Relaxed structures from a DFT study of cyclo[CCCH2CH2CH(O)CCHCH2] adsorbed on Ir(211)

They can include metastable forms and reference structures, such as a clean host or a free molecule. Learned potentials proposed many of the starting structures, and made any amorphous part.

A slab (C8H8Ir72O), relaxed in rev-vdW-DF2 with the first 36 atoms held:
89
Lattice="10.5678 0 0 -2.1136 10.3543 0 0 0 25" pbc="T T F"
Ir 9.511 0.863 6
Ir 7.397 2.589 6
Ir 5.284 4.314 6
Ir 3.17 6.04 6
Ir 1.057 7.766 6
Ir -1.057 9.492 6
Ir 3.523 0 6.788
Ir 1.409 1.726 6.788
Ir -0.705 3.451 6.788
Ir 7.75 5.177 6.788
Ir 5.636 6.903 6.788
Ir 3.523 8.629 6.788
Ir 5.988 0.863 7.575
Ir 3.875 2.589 7.575
Ir 1.761 4.314 7.575
Ir -0.352 6.04 7.575
Ir 8.102 7.766 7.575
Ir 5.988 9.492 7.575
Ir 0 0 8.363
Ir 8.454 1.726 8.363
Ir 6.341 3.451 8.363
Ir 4.227 5.177 8.363
Ir 2.114 6.903 8.363
Ir 0 8.629 8.363
Ir 2.466 0.863 9.151
Ir 0.352 2.589 9.151
Ir 8.806 4.314 9.151
Ir 6.693 6.04 9.151
Ir 4.579 7.766 9.151
Ir 2.466 9.492 9.151
Ir 7.045 0 9.938
Ir 4.932 1.726 9.938
Ir 2.818 3.451 9.938
Ir 0.705 5.177 9.938
Ir -1.409 6.903 9.938
Ir 7.045 8.629 9.938
Ir 9.483 0.859 10.699
Ir 7.377 2.574 10.713
Ir 5.27 4.308 10.724
Ir 3.163 6.027 10.718
Ir 1.049 7.752 10.711
Ir -1.067 9.478 10.713
Ir 1.381 1.698 11.481
Ir 9.843 3.429 11.471
Ir 7.731 5.151 11.465
Ir 5.625 6.888 11.451
Ir 3.512 8.615 11.453
Ir 1.386 10.33 11.472
Ir 1.765 4.308 12.243
Ir 8.111 7.756 12.246
Ir 5.967 0.896 12.29
Ir 3.88 2.586 12.268
Ir -0.335 6.065 12.251
Ir 5.992 9.492 12.257
Ir 10.533 0.033 13.119
Ir 8.434 1.744 13.111
Ir 6.318 3.44 13.145
Ir 2.116 6.908 13.133
Ir 4.215 5.183 13.152
Ir 0.012 8.635 13.261
Ir 8.786 4.305 13.777
Ir 6.668 6.031 13.79
Ir 4.586 7.74 13.788
Ir 2.519 9.455 13.774
Ir 2.431 0.83 13.941
Ir 0.302 2.615 13.863
Ir 2.739 3.406 14.517
Ir 0.639 5.159 14.499
Ir 9.086 6.775 14.513
Ir 7.078 8.588 14.514
Ir 4.917 10.275 14.499
Ir 4.928 1.652 14.592
C -0.475 9.534 15.096
C -1.916 9.886 15.147
C 2.084 1.855 15.745
C 0.596 1.924 15.889
H 9.304 0.844 16.046
H 1.345 8.879 16.022
C 10.379 0.619 16.137
C 0.347 9.226 16.346
O 4.394 1.418 16.45
H 0.263 2.713 16.584
C 3.019 1.396 16.846
H -0.117 8.36 16.858
H -0.031 0.255 17.171
C 2.643 0 17.387
H 2.937 2.106 17.697
H 1.738 0.115 18.001
H 1.333 10.049 18.077

A slab (C8H8Ir72O), relaxed in rev-vdW-DF2 with the first 36 atoms held:
89
Lattice="10.5678 0 0 -2.1136 10.3543 0 0 0 25" pbc="T T F"
Ir 9.511 0.863 6
Ir 7.397 2.589 6
Ir 5.284 4.314 6
Ir 3.17 6.04 6
Ir 1.057 7.766 6
Ir -1.057 9.492 6
Ir 3.523 0 6.788
Ir 1.409 1.726 6.788
Ir -0.705 3.451 6.788
Ir 7.75 5.177 6.788
Ir 5.636 6.903 6.788
Ir 3.523 8.629 6.788
Ir 5.988 0.863 7.575
Ir 3.875 2.589 7.575
Ir 1.761 4.314 7.575
Ir -0.352 6.04 7.575
Ir 8.102 7.766 7.575
Ir 5.988 9.492 7.575
Ir 0 0 8.363
Ir 8.454 1.726 8.363
Ir 6.341 3.451 8.363
Ir 4.227 5.177 8.363
Ir 2.114 6.903 8.363
Ir 0 8.629 8.363
Ir 2.466 0.863 9.151
Ir 0.352 2.589 9.151
Ir 8.806 4.314 9.151
Ir 6.693 6.04 9.151
Ir 4.579 7.766 9.151
Ir 2.466 9.492 9.151
Ir 7.045 0 9.938
Ir 4.932 1.726 9.938
Ir 2.818 3.451 9.938
Ir 0.705 5.177 9.938
Ir -1.409 6.903 9.938
Ir 7.045 8.629 9.938
Ir 9.496 0.846 10.713
Ir 7.38 2.575 10.727
Ir 5.275 4.301 10.723
Ir 3.157 6.022 10.72
Ir 1.043 7.747 10.709
Ir -1.076 9.488 10.706
Ir 1.394 1.707 11.476
Ir 9.845 3.425 11.471
Ir 7.739 5.158 11.455
Ir 5.621 6.889 11.452
Ir 3.49 8.581 11.466
Ir 1.369 10.324 11.469
Ir -0.343 6.041 12.233
Ir 8.094 7.777 12.245
Ir 6 0.867 12.273
Ir 3.877 2.578 12.257
Ir 1.766 4.329 12.264
Ir 5.974 9.52 12.282
Ir 8.456 1.727 13.129
Ir 4.219 5.179 13.145
Ir 8.445 10.35 13.106
Ir 6.331 3.45 13.152
Ir 0.006 8.63 13.171
Ir 2.137 6.949 13.335
Ir 0.342 2.574 13.794
Ir 8.8 4.291 13.796
Ir 6.671 6.005 13.783
Ir 4.62 7.737 13.769
Ir 2.491 9.552 13.774
Ir 2.404 0.866 13.895
Ir 2.761 3.421 14.512
Ir 0.649 5.147 14.52
Ir 9.096 6.831 14.478
Ir 7.02 8.545 14.492
Ir 4.842 1.676 14.56
Ir 4.954 10.316 14.574
C 0.12 7.996 15.171
C 1.261 7.074 15.277
C 2.111 10.262 15.661
C 2.756 0.041 15.865
H 3.971 7.878 15.959
C -0.139 9.104 16.171
H -1.213 9.352 16.17
O 4.397 10.17 16.446
H 2.489 0.815 16.605
C 2.077 7.085 16.566
H 2.575 6.106 16.665
C 3.213 8.118 16.742
C 3.07 9.675 16.69
H 0.112 8.768 17.197
H 1.363 7.151 17.407
H 3.716 7.889 17.697
H 2.782 10.042 17.698

A slab (C8H8Ir72O), relaxed in rev-vdW-DF2 with the first 36 atoms held:
89
Lattice="10.5678 0 0 -2.1136 10.3543 0 0 0 25" pbc="T T F"
Ir 9.511 0.863 6
Ir 7.397 2.589 6
Ir 5.284 4.314 6
Ir 3.17 6.04 6
Ir 1.057 7.766 6
Ir -1.057 9.492 6
Ir 3.523 0 6.788
Ir 1.409 1.726 6.788
Ir -0.705 3.451 6.788
Ir 7.75 5.177 6.788
Ir 5.636 6.903 6.788
Ir 3.523 8.629 6.788
Ir 5.988 0.863 7.575
Ir 3.875 2.589 7.575
Ir 1.761 4.314 7.575
Ir -0.352 6.04 7.575
Ir 8.102 7.766 7.575
Ir 5.988 9.492 7.575
Ir 0 0 8.363
Ir 8.454 1.726 8.363
Ir 6.341 3.451 8.363
Ir 4.227 5.177 8.363
Ir 2.114 6.903 8.363
Ir 0 8.629 8.363
Ir 2.466 0.863 9.151
Ir 0.352 2.589 9.151
Ir 8.806 4.314 9.151
Ir 6.693 6.04 9.151
Ir 4.579 7.766 9.151
Ir 2.466 9.492 9.151
Ir 7.045 0 9.938
Ir 4.932 1.726 9.938
Ir 2.818 3.451 9.938
Ir 0.705 5.177 9.938
Ir -1.409 6.903 9.938
Ir 7.045 8.629 9.938
Ir 9.506 0.84 10.703
Ir 7.383 2.582 10.719
Ir 5.266 4.297 10.72
Ir 3.155 6.023 10.715
Ir 1.052 7.758 10.718
Ir -1.058 9.475 10.712
Ir 1.397 1.706 11.449
Ir 1.402 10.339 11.449
Ir 9.818 3.449 11.496
Ir 7.73 5.155 11.481
Ir 5.617 6.875 11.459
Ir 3.508 8.608 11.461
Ir 5.995 0.86 12.243
Ir 8.11 7.747 12.249
Ir 3.913 2.581 12.287
Ir 1.758 4.331 12.262
Ir -0.338 6.049 12.261
Ir 5.981 9.509 12.27
Ir 8.491 1.692 13.059
Ir 4.212 5.182 13.107
Ir 0.018 8.63 13.141
Ir -2.096 10.333 13.131
Ir 6.342 3.429 13.247
Ir 2.115 6.886 13.163
Ir 2.471 0.836 13.775
Ir 0.385 2.522 13.753
Ir 6.647 6.068 13.832
Ir 4.575 7.774 13.776
Ir 2.448 9.454 13.779
Ir 8.782 4.244 14.003
Ir 2.764 3.37 14.508
Ir 9.121 6.945 14.534
Ir 6.996 8.604 14.502
Ir 4.948 10.291 14.542
Ir 4.831 1.67 14.559
Ir 0.683 5.042 14.579
C 7.084 3.696 15.152
H 9.079 1.644 15.741
C 6.576 5.019 15.678
O 6.472 1.402 15.897
C -0.816 4.501 15.938
H 5.536 4.959 16.048
C 8.874 5.61 15.985
C 7.229 2.602 16.223
C 8.67 2.217 16.593
C 7.552 5.603 16.715
C 9.663 3.357 16.939
H 0.086 2.889 17.044
H 7.244 6.616 17.005
H 6.712 2.981 17.127
H 8.626 1.524 17.45
H 7.584 4.976 17.629
H 9.41 3.787 17.925
